Relaxed point defects in CuKO4In2 (P-3m1)

Each is one defect in a periodic cell, named by the atoms that it adds and removes. Nearby atoms may have rearranged, and its site needn't be the most stable one. Unless it was free, the lattice is the bulk crystal's, which may come from another functional.

O in place of one K atom (Cu9In18K8O37, charge -2, atomic moments summing to 0.8 μB), loosely relaxed in r2SCAN:
72
Lattice="9.9255 0 0 4.9627 8.5957 0 0 0 11.8769" pbc="T T T"
Cu 3.389 0.031 0.002
Cu 6.562 0.004 0.004
Cu 9.916 5.712 0.018
Cu 13.214 5.706 0
Cu 4.954 8.562 0
O 9.924 0.001 1.807
O 4.956 2.859 1.809
O 8.282 2.917 1.812
O 11.571 2.896 1.816
O 6.666 5.716 1.81
O 9.921 5.729 1.849
O 13.186 5.718 1.815
O 8.303 8.581 1.819
O 11.553 8.567 1.821
In 6.606 1.914 2.846
In 4.961 4.764 2.835
In 3.31 1.91 2.87
In 9.922 1.9 2.876
In 8.269 4.776 2.927
In 11.575 4.773 2.913
In 6.608 7.645 2.879
In 9.925 7.639 2.922
In 13.249 7.648 2.915
O 4.968 6.616 3.834
O 1.691 0.98 3.886
O 8.22 1.003 3.86
O 4.96 0.949 4.028
O 3.303 3.811 4.02
O 6.609 3.815 4.015
O 9.924 3.812 4.037
O 8.262 6.688 4.03
O 11.576 6.68 4.031
K 1.534 2.655 5.938
K 8.378 2.666 5.934
K 4.977 2.853 5.918
K 3.407 5.891 5.94
K 6.451 5.973 5.934
O 4.802 8.2 5.931
K 8.014 8.583 5.944
K 11.915 8.574 5.945
K 9.914 5.746 5.96
O 3.303 1.908 7.842
O 6.629 1.906 7.848
O 4.963 4.769 7.852
O 8.272 4.771 7.851
O 11.576 4.765 7.854
O 9.927 7.636 7.859
O 9.926 1.945 7.982
O 6.686 7.618 8.024
O 13.171 7.61 8.047
In 4.966 0.952 8.947
In 1.647 0.944 9.002
In 8.279 0.944 9.006
In 3.308 3.814 8.965
In 6.617 3.818 8.96
In 9.924 3.816 9.001
In 4.962 6.698 8.963
In 8.282 6.678 9.033
In 11.568 6.675 9.04
O 4.962 2.856 10.026
O 3.351 0.031 10.065
O 6.574 0.027 10.068
O 1.678 2.869 10.058
O 8.243 2.878 10.058
O 3.315 5.68 10.062
O 6.605 5.689 10.058
O 9.921 5.714 10.064
O 4.964 8.588 10.071
Cu 4.958 2.848 11.855
Cu 8.267 2.949 11.875
Cu 11.578 2.892 11.876
Cu 6.65 5.694 11.874

O in place of one Cu atom (Cu8In18K9O37, charge +1, atomic moments summing to 2 μB), loosely relaxed in r2SCAN:
72
Lattice="9.9255 0 0 4.9627 8.5957 0 0 0 11.8769" pbc="T T T"
Cu 3.066 0.003 0.047
Cu 1.537 2.653 0.046
Cu 13.168 5.686 -0.001
Cu 11.511 8.559 0.001
O 1.127 0.647 0.336
O 0.373 0.213 1.555
O 6.645 0.004 1.816
O 4.978 2.872 1.817
O 8.314 2.89 1.817
O 3.327 5.749 1.814
O 9.953 5.744 1.821
O 6.661 5.751 1.817
O 3.379 0.01 1.857
O 1.699 2.918 1.857
In 13.22 7.629 2.844
In 3.346 1.93 2.918
In 6.646 1.929 2.851
In 9.978 1.967 2.903
In 4.994 4.787 2.852
In 8.297 4.788 2.891
In 11.601 4.8 2.909
In 9.96 7.643 2.909
In 6.694 7.655 2.903
O 8.35 0.918 3.895
O 4.973 6.769 3.895
O 1.675 0.965 4.019
O 5.01 0.967 4.006
O 6.627 3.824 3.991
O 9.941 3.839 4.027
O 3.344 3.851 4.007
O 8.298 6.685 4.027
O 11.605 6.697 4.014
K 6.607 0.002 5.947
K 8.241 2.84 5.936
K 3.306 5.719 5.948
K 6.58 5.716 5.936
K 3.302 0 5.96
K 1.652 2.858 5.961
K 4.943 2.852 5.959
K 9.914 5.723 5.963
K 14.866 8.582 5.957
O 9.869 1.923 7.819
O 8.226 4.75 7.839
O 6.6 7.587 7.82
O 13.141 7.588 7.82
O 3.247 1.874 7.897
O 6.571 1.876 7.874
O 11.535 4.737 7.873
O 4.911 4.752 7.876
O 9.869 7.622 7.873
In 1.541 0.891 8.99
In 4.899 0.92 9.007
In 8.231 0.908 9.009
In 3.246 3.782 9.007
In 6.567 3.79 8.976
In 9.868 3.785 8.975
In 4.901 6.676 9.009
In 8.212 6.653 8.975
In 11.531 6.658 8.982
O 14.799 8.545 9.949
O 4.906 2.832 10.06
O 11.502 2.805 10.094
O 8.213 2.857 10.056
O 6.58 5.683 10.056
O 9.869 5.698 10.053
O 13.159 5.678 10.066
O 8.181 8.558 10.095
O 11.497 8.556 10.067
Cu 4.96 2.863 11.874
Cu 8.226 2.946 11.871
Cu 6.661 5.649 11.871
Cu 9.904 5.718 11.872

O in place of one Cu atom (Cu8In18K9O37, charge -1), loosely relaxed in r2SCAN:
72
Lattice="9.9255 0 0 4.9627 8.5957 0 0 0 11.8769" pbc="T T T"
Cu 4.967 2.855 0.002
Cu 6.666 5.631 -0.001
O 3.338 0.016 1.825
O 6.598 0.014 1.824
O 1.681 2.891 1.825
O 4.969 2.872 1.84
O 8.259 2.89 1.826
O 3.314 5.728 1.822
O 6.627 5.723 1.829
O 9.93 5.742 1.829
O 9.936 0.027 1.883
In 9.933 1.889 2.833
In 6.587 7.673 2.826
In 13.277 7.673 2.82
In 3.311 1.916 2.889
In 6.624 1.915 2.888
In 4.967 4.79 2.884
In 8.273 4.783 2.882
In 11.589 4.786 2.876
In 9.93 7.649 2.888
O 1.692 0.977 4.046
O 4.965 0.956 4.041
O 8.243 0.975 4.042
O 3.315 3.829 4.032
O 6.615 3.827 4.035
O 9.929 3.811 4.001
O 4.965 6.665 4.041
O 8.257 6.698 4.007
O 11.597 6.699 4.004
K 0 0 5.94
K 4.963 2.851 5.924
K 8.281 2.859 5.927
K 11.571 2.861 5.924
K 9.927 5.727 5.911
K 6.61 5.751 5.939
K 13.239 5.752 5.938
K 8.25 8.572 5.943
K 11.602 8.576 5.943
O 3.299 1.873 7.843
O 6.623 1.881 7.845
O 4.96 4.744 7.84
O 8.277 4.777 7.812
O 11.569 4.771 7.81
O 9.923 7.616 7.846
O 9.926 1.903 7.856
O 13.28 7.648 7.942
O 6.555 7.641 7.954
In 4.96 0.927 8.983
In 1.65 0.957 9.046
In 3.298 3.771 8.958
In 6.616 3.784 8.962
In 9.922 3.815 8.978
In 8.261 6.659 9.004
In 11.586 6.659 9.006
In 8.266 0.962 9.052
In 4.951 6.582 9.078
O 4.958 2.829 10.036
O 8.252 2.911 10.038
O 11.584 2.893 10.037
O 6.677 5.622 10.042
O 13.149 5.589 10.037
O 9.921 5.717 10.037
O 8.284 8.572 10.045
O 11.553 8.574 10.043
O 9.919 0.546 10.365
O 4.774 7.725 10.815
Cu 8.224 2.967 11.872
Cu 11.626 2.956 11.872
Cu 3.266 5.65 11.867
Cu 9.92 5.727 11.873
Cu 8.37 8.588 11.874
Cu 11.476 8.582 11.874

O in place of one In atom (Cu9In17K9O37, charge -1), loosely relaxed in r2SCAN:
72
Lattice="9.9255 0 0 4.9627 8.5957 0 0 0 11.8769" pbc="T T T"
Cu 6.584 0.011 0.009
Cu 5.073 2.839 0.041
Cu 1.742 2.917 0.002
Cu 6.676 5.616 0.021
Cu 9.896 5.719 0.006
Cu 8.297 8.582 0.01
Cu 13.224 5.715 0.077
O 9.229 2.339 1.166
O 8.029 3.025 1.709
O 1.946 2.982 1.763
O 6.681 5.684 1.846
O 9.926 5.722 1.81
O 4.979 8.286 1.765
O 8.322 8.56 1.81
O 11.578 8.585 1.811
O 5.044 2.819 1.867
O 3.313 5.713 1.886
In 3.267 1.871 2.94
In 11.56 4.706 2.928
In 4.979 4.759 2.91
In 9.947 7.618 2.914
In 6.616 7.696 2.931
In 13.264 7.67 2.937
In 6.624 1.823 3.018
In 8.343 4.809 3.028
O 11.582 6.674 4.025
O 4.952 0.918 4.064
O 3.361 3.809 4.087
O 6.643 3.798 4.051
O 4.988 6.638 4.081
O 8.283 6.705 4.063
O 1.876 0.819 4.154
O 8.066 0.818 4.152
O 9.938 4.057 4.16
K 9.935 0.068 5.815
K 8.347 2.822 5.831
K 11.531 2.82 5.819
K 4.955 2.843 5.929
K 6.622 5.747 5.929
K 13.217 5.737 5.925
K 9.955 5.81 5.985
K 11.525 8.53 5.99
K 8.329 8.563 5.988
O 8.263 4.798 7.845
O 3.302 1.928 7.902
O 6.604 1.908 7.858
O 9.91 1.918 7.881
O 4.931 4.789 7.875
O 11.583 4.79 7.901
O 6.599 7.642 7.896
O 13.22 7.635 7.904
O 9.921 7.648 7.951
In 6.588 3.834 8.914
In 1.636 0.961 8.995
In 4.948 0.97 9.023
In 8.257 0.969 8.984
In 3.29 3.825 9.02
In 9.909 3.829 8.965
In 4.945 6.695 9.012
In 8.252 6.688 9.016
In 11.576 6.687 9.049
O 8.212 2.919 10.013
O 3.284 0.008 10.064
O 6.614 0.026 10.064
O 9.901 0.016 10.051
O 4.976 2.88 10.079
O 11.541 2.868 10.053
O 3.309 5.724 10.11
O 6.602 5.707 10.062
O 9.9 5.715 10.059
Cu 7.926 3.174 11.788
Cu 4.95 8.445 11.875

O in place of one In atom (Cu9In17K9O37, charge -3), loosely relaxed in r2SCAN:
72
Lattice="9.9255 0 0 4.9627 8.5957 0 0 0 11.8769" pbc="T T T"
Cu 4.979 2.874 0.003
Cu 3.375 5.725 0.002
Cu 8.292 8.566 0.001
Cu 11.571 8.569 0.002
O 1.893 2.962 1.734
O 8.02 3.001 1.684
O 4.985 8.368 1.747
O 4.987 2.829 1.837
O 3.358 5.744 1.824
O 6.63 5.745 1.825
O 9.943 5.702 1.804
O 8.335 8.543 1.8
O 11.566 8.548 1.801
In 8.288 4.701 2.847
In 11.629 4.727 2.812
In 3.275 1.87 2.888
In 6.727 1.879 2.903
In 4.996 4.757 2.873
In 9.945 7.611 2.911
In 6.615 7.689 2.885
In 13.283 7.688 2.888
O 4.99 0.931 4.016
O 3.354 3.832 4.045
O 8.305 6.609 4.004
O 11.578 6.611 3.992
O 9.682 2.701 4.056
O 6.611 3.836 4.063
O 4.979 6.646 4.064
O 2.003 0.746 4.15
O 7.964 0.725 4.164
O 9.997 4.175 4.189
K 9.934 0.226 5.655
K 1.635 2.814 5.772
K 4.942 2.825 5.867
K 8.158 2.847 5.935
K 6.623 5.771 5.876
K 13.23 5.754 5.868
K 9.928 5.826 5.998
K 8.373 8.514 5.961
K 11.49 8.506 5.961
O 9.92 1.91 7.844
O 4.963 4.764 7.821
O 11.581 4.786 7.845
O 6.625 7.634 7.842
O 13.222 7.629 7.841
O 3.318 1.895 7.852
O 6.576 1.88 7.869
O 8.265 4.798 7.855
O 9.926 7.622 7.945
In 4.958 6.688 8.938
In 1.64 0.947 8.955
In 4.952 0.946 9.028
In 8.272 0.937 8.96
In 3.302 3.815 8.952
In 6.604 3.816 8.959
In 9.926 3.81 8.956
In 8.254 6.676 9.024
In 11.591 6.67 9.023
O 1.656 2.859 9.994
O 4.951 2.875 10.026
O 8.258 2.858 9.962
O 3.331 5.714 10.03
O 6.585 5.717 10.024
O 9.922 5.701 10.04
O 4.958 8.58 10.003
O 8.243 8.594 10.045
O 11.592 8.588 10.046
Cu 1.804 2.929 11.829
Cu 8.087 2.963 11.785
Cu 4.971 8.428 11.842
Cu 6.583 5.718 11.875
Cu 9.92 5.709 11.873

O in place of one In atom (Cu9In17K9O37, charge -2, atomic moments summing to 0.9 μB), loosely relaxed in r2SCAN:
72
Lattice="9.9255 0 0 4.9627 8.5957 0 0 0 11.8769" pbc="T T T"
Cu 4.975 2.876 0.017
O 1.878 2.991 1.738
O 4.971 2.863 1.848
O 8.061 2.992 1.753
O 9.924 5.708 1.802
O 3.361 5.783 1.81
O 6.569 5.784 1.814
O 4.962 8.426 1.778
O 8.3 8.56 1.794
O 11.553 8.562 1.791
In 8.211 4.781 2.77
In 11.641 4.776 2.76
In 3.254 1.89 2.88
In 6.676 1.888 2.887
In 4.963 4.782 2.892
In 9.927 7.632 2.887
In 6.583 7.721 2.884
In 13.265 7.719 2.884
O 4.959 0.937 4.004
O 9.92 2.542 3.973
O 3.311 3.848 4.045
O 6.616 3.85 4.049
O 8.304 6.601 3.992
O 11.541 6.597 3.988
O 9.937 3.968 4.132
O 4.961 6.677 4.068
O 1.949 0.795 4.159
O 7.972 0.787 4.16
K 9.926 0.157 5.746
K 1.719 2.814 5.899
K 4.967 2.831 5.869
K 8.215 2.814 5.899
K 6.617 5.762 5.889
K 13.235 5.762 5.886
K 9.927 5.752 5.964
K 8.367 8.503 5.953
K 11.485 8.501 5.954
O 3.33 1.884 7.85
O 9.929 1.909 7.845
O 4.968 4.759 7.826
O 8.269 4.77 7.846
O 11.592 4.77 7.846
O 6.626 7.634 7.84
O 13.234 7.634 7.841
O 6.607 1.884 7.852
O 9.929 7.607 7.916
In 4.966 6.683 8.945
In 1.651 0.94 8.969
In 4.965 0.945 9.011
In 8.281 0.941 8.972
In 3.322 3.802 8.969
In 6.611 3.803 8.97
In 9.927 3.802 8.971
In 8.262 6.665 9.008
In 11.594 6.665 9.007
O 1.664 2.852 10.001
O 4.967 2.859 10.046
O 8.265 2.853 10.013
O 3.331 5.714 10.023
O 6.597 5.713 10.025
O 9.926 5.699 10.034
O 4.964 8.579 10.023
O 8.261 8.582 10.033
O 11.592 8.582 10.031
Cu 1.786 2.924 11.834
Cu 8.146 2.933 11.85
Cu 9.923 5.712 11.866
Cu 3.38 5.758 11.867
Cu 6.547 5.753 11.87
Cu 4.964 8.478 11.872
Cu 8.279 8.566 11.866
Cu 11.57 8.567 11.864

K in place of one O atom (Cu9In18K10O35, charge +1), loosely relaxed in r2SCAN:
72
Lattice="9.9255 0 0 4.9627 8.5957 0 0 0 11.8769" pbc="T T T"
Cu 3.353 0.032 0.004
Cu 6.586 0.025 0.003
Cu 4.964 2.842 0.006
Cu 8.246 2.909 0.014
Cu 11.59 2.916 0.013
Cu 7.308 5.319 0.026
Cu 12.52 5.354 0.031
Cu 9.923 5.685 0.023
Cu 9.913 0.948 0.123
K 4.966 6.76 0.115
O 3.332 0.01 1.827
O 6.597 0.008 1.827
O 1.73 2.92 1.83
O 4.962 2.87 1.832
O 8.192 2.92 1.832
O 6.668 5.725 1.812
O 13.184 5.729 1.82
O 9.925 5.728 1.854
In 9.926 1.82 2.713
In 3.317 1.92 2.914
In 6.607 1.92 2.914
In 4.964 4.761 2.898
In 9.926 7.641 2.906
In 6.68 7.65 2.917
In 13.175 7.651 2.917
In 8.284 4.761 2.959
In 11.566 4.761 2.961
O 4.964 6.723 3.933
O 1.662 0.942 4.003
O 8.265 0.942 4.001
O 4.963 0.955 4.04
O 9.924 3.741 3.997
O 3.328 3.831 4.059
O 6.597 3.831 4.06
O 8.281 6.687 4.055
O 11.569 6.689 4.056
K 9.927 0.026 5.935
K 1.646 2.847 5.945
K 8.282 2.846 5.943
K 3.311 0.004 5.979
K 6.617 0.005 5.978
K 4.964 2.866 5.975
K 3.32 5.745 5.958
K 6.607 5.743 5.959
K 9.927 5.713 5.964
O 3.305 1.916 7.894
O 6.629 1.916 7.892
O 9.928 1.906 7.887
O 4.964 4.799 7.892
O 8.271 4.783 7.869
O 11.587 4.785 7.869
O 6.6 7.65 7.904
O 9.929 7.636 7.888
O 13.257 7.649 7.901
In 1.646 0.963 9.032
In 4.965 0.961 9.009
In 8.283 0.96 9.029
In 3.307 3.829 9.007
In 6.618 3.828 9.002
In 9.928 3.824 8.979
In 4.963 6.698 8.973
In 8.271 6.686 9.011
In 11.583 6.686 9.011
O 3.309 0.002 10.062
O 6.619 0.001 10.061
O 4.963 2.875 10.063
O 8.282 2.884 10.069
O 11.569 2.885 10.069
O 6.653 5.714 10.119
O 9.925 5.717 10.071
O 13.198 5.715 10.125
O 9.927 0.074 10.193

K in place of one O atom (Cu9In18K10O35, charge +3), relaxed in r2SCAN:
72
Lattice="9.9255 0 0 4.9627 8.5957 0 0 0 11.8769" pbc="T T T"
Cu 9.928 0.075 0.007
Cu 8.338 2.825 0.009
Cu 11.515 2.824 0.011
Cu 9.935 5.975 0.095
Cu 8.498 8.468 0.093
Cu 11.361 8.467 0.093
O 4.966 2.832 1.735
O 6.65 5.748 1.74
O 13.209 5.748 1.738
O 9.929 0.011 1.816
O 8.286 2.859 1.818
O 11.571 2.859 1.82
O 9.931 5.762 1.889
O 8.307 8.576 1.886
O 11.549 8.574 1.887
In 4.966 4.776 2.734
In 3.326 1.907 2.838
In 6.604 1.906 2.838
In 8.268 4.785 2.842
In 11.589 4.785 2.843
In 6.628 7.629 2.842
In 13.228 7.628 2.842
In 9.927 1.907 2.894
In 9.927 7.638 3.003
O 3.36 3.846 3.918
O 6.57 3.845 3.917
O 4.964 6.635 3.924
O 1.646 0.958 4.033
O 4.963 0.993 4.046
O 8.28 0.957 4.032
O 9.926 3.802 4.04
O 8.24 6.662 4.047
O 11.613 6.662 4.047
K 1.895 2.993 5.689
K 8.038 2.994 5.69
K 4.968 8.347 5.708
K 3.294 0.008 5.909
K 6.64 0.008 5.91
K 4.968 2.861 5.9
K 6.622 5.736 5.897
K 9.93 5.702 5.915
K 13.237 5.737 5.898
K 9.928 1.966 7.543
O 4.971 4.778 7.822
O 9.933 7.642 7.785
O 3.174 1.863 7.942
O 6.766 1.862 7.944
O 6.597 7.782 7.942
O 13.267 7.782 7.944
O 8.396 4.673 7.952
O 11.47 4.672 7.952
In 4.968 0.95 8.901
In 8.279 6.684 8.896
In 11.582 6.684 8.897
In 3.307 3.816 8.973
In 6.629 3.816 8.973
In 4.969 6.69 8.974
In 1.904 0.81 9.457
In 8.035 0.809 9.458
In 9.932 4.109 9.498
O 9.932 0.097 10.035
O 4.966 2.834 9.963
O 8.363 2.809 10.038
O 11.496 2.807 10.04
O 6.648 5.742 9.967
O 13.213 5.741 9.966
O 9.929 6.013 10.146
O 8.508 8.457 10.141
O 11.354 8.459 10.141
Cu 4.969 2.801 11.793
Cu 6.676 5.762 11.798
Cu 13.187 5.762 11.797

K in place of one O atom (Cu9In18K10O35, charge -1), loosely relaxed in r2SCAN:
72
Lattice="9.9255 0 0 4.9627 8.5957 0 0 0 11.8769" pbc="T T T"
Cu 1.763 2.945 0.004
Cu 8.258 3.642 0.042
Cu 5.563 8.216 0.039
O 1.656 2.865 1.818
O 4.981 2.863 1.787
O 8.286 2.959 1.835
O 3.319 5.74 1.789
O 6.656 5.748 1.809
O 9.919 5.743 1.806
O 5.051 8.552 1.839
O 8.283 8.576 1.802
O 11.521 8.553 1.804
In 3.32 1.901 2.835
In 6.622 1.913 2.836
In 4.978 4.778 2.821
In 11.583 4.785 2.839
In 13.242 7.633 2.84
In 9.944 1.916 2.856
In 8.285 4.8 2.928
In 6.65 7.634 2.923
In 9.925 7.638 2.905
O 3.307 3.814 3.914
O 1.675 0.967 4.01
O 4.966 0.971 3.98
O 8.285 0.957 3.951
O 6.605 3.826 3.986
O 9.952 3.825 4.013
O 4.969 6.662 3.984
O 8.289 6.691 4.043
O 11.597 6.676 3.985
K 4.882 2.933 5.845
K 3.33 5.621 5.845
K 3.34 0.039 5.947
K 6.632 0.008 5.925
K 1.704 2.894 5.909
K 8.231 2.902 5.891
K 6.616 5.727 5.938
K 9.979 5.738 5.948
K 4.976 8.533 5.888
O 6.398 2.085 7.626
O 13.274 7.362 7.623
O 3.343 1.962 7.8
O 4.999 4.797 7.81
O 8.299 4.81 7.767
O 11.637 4.781 7.802
O 6.66 7.643 7.765
O 9.934 7.647 7.777
K 8.377 1.015 8.63
In 1.656 1.035 8.921
In 5.005 0.997 8.892
In 6.647 3.833 8.901
In 9.994 3.795 8.925
In 3.372 3.857 8.948
In 4.988 6.706 8.9
In 8.301 6.709 8.945
In 11.637 6.706 8.892
O 3.324 0.044 9.991
O 5.012 2.884 10.024
O 9.967 5.732 9.996
O 3.347 5.765 10.026
O 6.652 5.751 10.01
O 11.423 8.507 10.045
O 1.78 2.948 10.09
O 8.28 3.141 10.12
O 5.2 8.464 10.115
In 8.356 1.053 11.605
Cu 4.979 2.883 11.838
Cu 3.329 5.739 11.84
Cu 6.691 5.767 11.843
Cu 9.914 5.765 11.834
Cu 8.298 8.572 11.829
Cu 11.082 8.299 11.85

K in place of one O atom (Cu9In18K10O35, charge +2, atomic moments summing to 0.8 μB), loosely relaxed in r2SCAN:
72
Lattice="9.9255 0 0 4.9627 8.5957 0 0 0 11.8769" pbc="T T T"
Cu 9.929 0.035 0.009
Cu 8.312 2.839 0.013
Cu 11.557 2.841 0.015
Cu 9.931 5.999 0.106
Cu 8.503 8.465 0.102
Cu 11.354 8.466 0.104
O 4.968 2.831 1.737
O 13.207 5.749 1.744
O 6.654 5.75 1.744
O 0.005 0.009 1.826
O 1.651 2.859 1.831
O 8.288 2.858 1.829
O 9.932 5.762 1.903
O 8.31 8.575 1.902
O 11.551 8.572 1.904
In 4.967 4.779 2.732
In 3.33 1.911 2.842
In 6.604 1.91 2.84
In 8.267 4.785 2.846
In 11.594 4.784 2.849
In 9.931 1.906 2.895
In 6.626 7.627 2.851
In 13.234 7.626 2.851
In 9.929 7.638 3.01
O 3.371 3.852 3.921
O 6.562 3.851 3.917
O 4.966 6.631 3.936
O 1.653 0.957 4.038
O 8.277 0.958 4.036
O 9.927 3.804 4.046
O 4.965 0.997 4.051
O 8.239 6.66 4.053
O 11.617 6.66 4.054
K 1.919 3 5.689
K 8.012 3.003 5.686
K 4.968 8.344 5.727
K 3.294 0.006 5.92
K 6.639 0.006 5.92
K 4.968 2.86 5.915
K 3.313 5.736 5.917
K 6.622 5.735 5.914
K 9.93 5.703 5.925
K 9.92 2.028 7.434
O 4.97 4.77 7.816
O 9.929 7.638 7.77
O 3.183 1.866 7.908
O 6.752 1.864 7.908
O 8.392 4.671 7.926
O 11.468 4.672 7.93
O 6.594 7.755 7.904
O 13.263 7.758 7.909
In 4.966 0.941 8.907
In 8.281 6.687 8.9
In 11.575 6.689 8.903
In 3.304 3.812 8.969
In 6.633 3.81 8.969
In 4.967 6.683 8.97
In 1.887 0.809 9.415
In 8.044 0.806 9.421
In 9.932 4.11 9.501
O 9.931 0.044 10.049
O 4.967 2.832 9.963
O 6.65 5.738 9.97
O 13.207 5.739 9.97
O 8.329 2.825 10.051
O 11.536 2.826 10.055
O 8.491 8.467 10.149
O 9.926 6.02 10.158
O 11.363 8.468 10.151
Cu 4.97 2.789 11.791
Cu 6.689 5.761 11.799
Cu 13.17 5.763 11.799

K in place of one In atom (Cu9In17K10O36, charge -2), loosely relaxed in r2SCAN:
72
Lattice="9.9255 0 0 4.9627 8.5957 0 0 0 11.8769" pbc="T T T"
Cu 4.964 2.887 0.02
Cu 3.322 5.714 0.021
Cu 6.609 5.716 0.024
Cu 9.925 5.736 0.003
Cu 8.286 8.592 0.003
Cu 11.564 8.592 0.004
O 2.026 3.08 1.718
O 7.898 3.083 1.716
O 4.964 8.162 1.713
O 9.928 5.748 1.82
O 8.29 8.589 1.82
O 11.564 8.588 1.821
O 4.964 2.856 1.86
O 6.629 5.736 1.863
O 13.225 5.736 1.86
K 9.926 1.907 2.548
In 3.304 1.908 2.93
In 6.622 1.908 2.929
In 4.964 4.776 2.901
In 8.278 4.773 2.932
In 11.575 4.772 2.931
In 6.618 7.648 2.929
In 9.925 7.64 2.904
In 13.235 7.648 2.928
O 1.846 0.844 4.126
O 8.081 0.846 4.124
O 4.962 0.941 4.052
O 3.335 3.834 4.111
O 6.59 3.832 4.111
O 9.926 4.04 4.127
O 4.962 6.655 4.11
O 8.282 6.692 4.053
O 11.568 6.691 4.051
K 9.928 0.047 5.85
K 4.966 2.847 5.937
K 8.315 2.841 5.852
K 11.543 2.842 5.854
K 6.634 5.74 5.937
K 13.221 5.74 5.936
K 9.927 5.794 5.969
K 8.327 8.566 5.969
K 11.529 8.566 5.967
O 3.319 1.907 7.865
O 6.616 1.906 7.864
O 9.93 1.912 7.856
O 4.967 4.778 7.857
O 8.278 4.786 7.864
O 11.582 4.787 7.864
O 6.63 7.64 7.866
O 9.931 7.643 7.925
O 13.23 7.64 7.865
In 1.656 0.957 8.982
In 4.966 0.964 9.021
In 8.276 0.957 8.982
In 3.313 3.823 8.976
In 6.619 3.823 8.976
In 9.929 3.818 8.981
In 4.966 6.684 8.978
In 8.268 6.682 9.021
In 11.589 6.683 9.022
O 3.301 0.006 10.049
O 6.628 0.006 10.05
O 1.665 2.87 10.007
O 4.965 2.879 10.046
O 8.267 2.869 10.007
O 3.321 5.723 10.047
O 6.609 5.723 10.049
O 9.927 5.717 10.048
O 4.964 8.589 10.005
Cu 1.929 3.026 11.812
Cu 8.001 3.026 11.81
Cu 4.964 8.284 11.808

Cu in place of one O atom (Cu10In18K9O35, charge +1), relaxed in r2SCAN:
72
Lattice="9.9255 0 0 4.9627 8.5957 0 0 0 11.8769" pbc="T T T"
Cu 1.649 2.828 0.004
Cu 4.963 2.845 0.002
Cu 8.284 2.815 0.005
Cu 3.276 5.648 0.003
Cu 6.651 5.65 0.005
Cu 9.923 5.72 -0.001
Cu 8.285 8.59 0.004
Cu 11.565 8.588 0.004
Cu 9.956 0.861 0.099
Cu 4.965 7.296 0.781
O 4.964 2.846 1.83
O 1.705 2.88 1.819
O 8.224 2.871 1.819
O 3.315 5.66 1.823
O 6.603 5.666 1.824
O 9.923 5.706 1.829
O 8.291 8.583 1.829
O 11.56 8.579 1.829
In 9.927 1.879 2.776
In 3.321 1.89 2.895
In 6.606 1.888 2.892
In 4.96 4.724 2.933
In 8.281 4.751 2.913
In 11.567 4.754 2.917
In 6.642 7.624 2.875
In 9.924 7.616 2.891
In 13.21 7.62 2.869
O 1.618 0.925 3.956
O 4.962 0.931 4.034
O 8.307 0.921 3.951
O 3.301 3.794 4.044
O 6.622 3.796 4.04
O 9.924 3.765 3.993
O 4.962 6.684 3.981
O 8.258 6.664 4.015
O 11.588 6.667 4.016
K 1.64 2.836 5.945
K 8.283 2.834 5.942
K 4.961 8.588 5.945
K 4.964 2.849 5.971
K 3.319 5.73 5.966
K 6.606 5.729 5.966
K 9.925 5.71 5.951
K 8.256 8.584 5.955
K 11.596 8.584 5.956
O 3.304 1.901 7.876
O 6.626 1.901 7.879
O 9.927 1.901 7.879
O 4.964 4.788 7.892
O 8.271 4.77 7.867
O 11.584 4.771 7.87
O 6.601 7.635 7.898
O 9.926 7.632 7.864
O 13.254 7.635 7.9
In 1.649 0.944 9.017
In 4.962 0.946 9.004
In 8.279 0.942 9.02
In 3.314 3.812 8.987
In 6.613 3.813 8.988
In 9.925 3.814 8.991
In 8.272 6.68 9
In 11.577 6.682 9.001
In 4.964 6.708 9.059
O 4.962 2.859 10.057
O 8.272 2.863 10.065
O 11.577 2.865 10.065
O 6.627 5.713 10.071
O 9.923 5.718 10.054
O 13.223 5.714 10.069
O 8.273 8.584 10.059
O 11.575 8.585 10.06
O 9.929 0.053 10.165

Cu in place of one O atom (Cu10In18K9O35, charge +3), loosely relaxed in r2SCAN:
72
Lattice="9.9255 0 0 4.9627 8.5957 0 0 0 11.8769" pbc="T T T"
Cu 1.667 2.872 0.021
Cu 4.973 2.853 0.008
Cu 6.686 5.609 0.033
Cu 9.902 5.694 0.022
Cu 3.396 5.808 0.011
Cu 8.119 8.512 0.016
Cu 11.646 8.564 0.007
Cu 8.169 2.957 0.055
O 4.958 2.838 1.824
O 11.576 2.861 1.835
O 3.322 5.732 1.828
O 6.635 5.677 1.849
O 9.916 5.698 1.85
O 8.239 8.553 1.832
O 11.599 8.562 1.83
O 8.256 2.872 1.864
In 3.311 1.883 2.875
In 6.597 1.882 2.885
In 9.923 2.008 2.94
In 4.956 4.731 2.889
In 11.574 4.768 2.92
In 6.707 7.556 2.942
In 9.923 7.61 2.895
In 13.135 7.564 2.947
In 8.284 4.762 2.972
O 1.564 0.89 3.895
O 8.351 0.89 3.898
O 4.965 6.745 3.905
O 4.949 0.917 3.999
O 3.296 3.792 4.003
O 6.606 3.786 4.027
O 9.931 3.815 4.072
O 8.287 6.659 4.067
O 11.556 6.651 4.057
K 1.656 2.833 5.985
K 4.949 2.825 5.972
K 8.264 2.825 5.983
K 3.309 5.694 5.979
K 6.608 5.695 5.979
K 9.929 5.708 6.016
K 4.961 8.574 5.967
K 8.265 8.577 5.981
K 11.567 8.575 5.982
O 3.306 1.881 7.902
O 6.614 1.881 7.894
O 9.917 1.859 7.932
O 4.964 4.739 7.882
O 8.263 4.737 7.906
O 11.591 4.744 7.917
O 6.59 7.608 7.909
O 9.921 7.621 7.914
O 13.255 7.619 7.903
In 1.67 0.922 8.991
In 4.953 0.922 9.037
In 8.243 0.919 8.986
In 3.315 3.79 9.017
In 6.609 3.78 8.999
In 9.922 3.803 9.017
In 4.962 6.633 8.972
In 8.271 6.651 9.021
In 11.576 6.657 9.031
O 1.641 2.828 10.09
O 4.964 2.839 10.076
O 8.278 2.829 10.119
O 3.331 5.718 10.078
O 6.615 5.685 10.094
O 9.919 5.697 10.085
O 8.234 8.553 10.083
O 11.594 8.569 10.072
O 4.978 8.578 10.221
Cu 9.791 1.309 11.599
Cu 5.345 7.545 11.842
